Relaxed structures: P-3m1 PtSe2(0001) on P63/mmc WS2(0001)

3 cells of PtSe2(0001) on 4 of WS2(0001), with [01-10] along [11-20]; the film is strained by −1.9% and −1.9% in the plane and +3.2% along its normal. The learned potential PET-MAD placed the film on the substrate, for up to three pairs of terminations. DFT then relaxed up to 6 Å on each side of the interface, with the rest of the substrate held and the rest of the film rigid, and the same atoms of each slab alone.

The interface (9 Pt, 32 S, 18 Se and 16 W atoms), relaxed in r2SCAN+rVV10:
75
Lattice="6.3348 0 0 -3.1674 5.4861 0 0 0 51.84" pbc="T T F"
S 1.585 0.913 6.681
S 4.752 0.913 6.681
S 0.001 3.656 6.681
S 3.169 3.656 6.681
W -0.001 1.827 8.243
W 3.167 1.827 8.243
W -1.584 4.57 8.243
W 1.583 4.57 8.243
S 1.584 0.914 9.805
S 4.751 0.914 9.805
S 0 3.657 9.805
S 3.168 3.657 9.805
S 0 1.829 12.858
S 3.167 1.829 12.858
S -1.584 4.572 12.858
S 1.584 4.572 12.858
W 1.584 0.914 14.42
W 4.751 0.914 14.42
W 0 3.657 14.42
W 3.167 3.657 14.42
S 0 1.829 15.981
S 3.167 1.829 15.981
S -1.584 4.572 15.981
S 1.584 4.572 15.981
S 1.584 0.914 19.067
S 4.751 0.914 19.067
S 0 3.657 19.067
S 3.167 3.657 19.067
W 0 1.829 20.629
W 3.167 1.829 20.629
W -1.584 4.572 20.629
W 1.584 4.572 20.629
S 1.584 0.914 22.191
S 4.751 0.914 22.191
S 0 3.657 22.191
S 3.167 3.657 22.191
S -0.006 1.828 25.238
S 3.166 1.828 25.239
S -1.583 4.576 25.238
S 1.585 4.568 25.238
W 1.581 0.919 26.801
W 4.746 0.91 26.801
W -0.001 3.658 26.8
W 3.171 3.656 26.801
S -0.013 1.829 28.36
S 3.166 1.828 28.37
S -1.58 4.581 28.362
S 1.589 4.562 28.36
Se 1.003 1.769 31.681
Se 4.16 3.596 31.678
Se 0.99 5.433 31.68
Pt 5.219 1.771 33.024
Pt 2.051 3.6 33.025
Pt -1.117 5.427 33.027
Se 3.107 1.771 34.353
Se -0.06 3.598 34.357
Se 3.106 5.429 34.357
Se 0.994 1.772 37.195
Se 4.162 3.6 37.195
Se 0.994 5.429 37.195
Pt 5.216 1.773 38.543
Pt 2.049 3.602 38.543
Pt -1.119 5.431 38.543
Se 3.104 1.774 39.891
Se -0.063 3.603 39.891
Se 3.105 5.431 39.891
Se 0.998 1.77 42.651
Se 4.166 3.599 42.651
Se 0.998 5.427 42.651
Pt 5.222 1.772 43.98
Pt 2.055 3.6 43.98
Pt -1.113 5.429 43.98
Se 3.111 1.772 45.331
Se -0.057 3.601 45.331
Se 3.111 5.429 45.331

The strained slab of P-3m1 PtSe2(0001) alone (9 Pt and 18 Se atoms), relaxed in r2SCAN+rVV10:
27
Lattice="6.3348 0 0 -3.1674 5.4861 0 0 0 26.88" pbc="T T F"
Se 4.159 3.602 6.648
Se 0.992 5.43 6.649
Se 0.993 1.772 6.65
Pt 5.216 1.773 8.001
Pt 2.049 3.602 8.002
Pt -1.119 5.429 8.001
Se 3.104 1.773 9.331
Se -0.064 3.6 9.332
Se 3.103 5.431 9.332
Se 0.989 1.777 12.095
Se 4.156 3.606 12.095
Se 0.989 5.434 12.095
Pt 5.211 1.778 13.444
Pt 2.043 3.607 13.444
Pt -1.124 5.436 13.444
Se 3.099 1.779 14.791
Se -0.068 3.608 14.791
Se 3.099 5.436 14.791
Se 0.993 1.775 17.552
Se 4.16 3.604 17.552
Se 0.993 5.433 17.552
Pt 5.217 1.777 18.881
Pt 2.049 3.606 18.881
Pt -1.118 5.434 18.881
Se 3.105 1.777 20.232
Se -0.062 3.606 20.232
Se 3.105 5.435 20.232
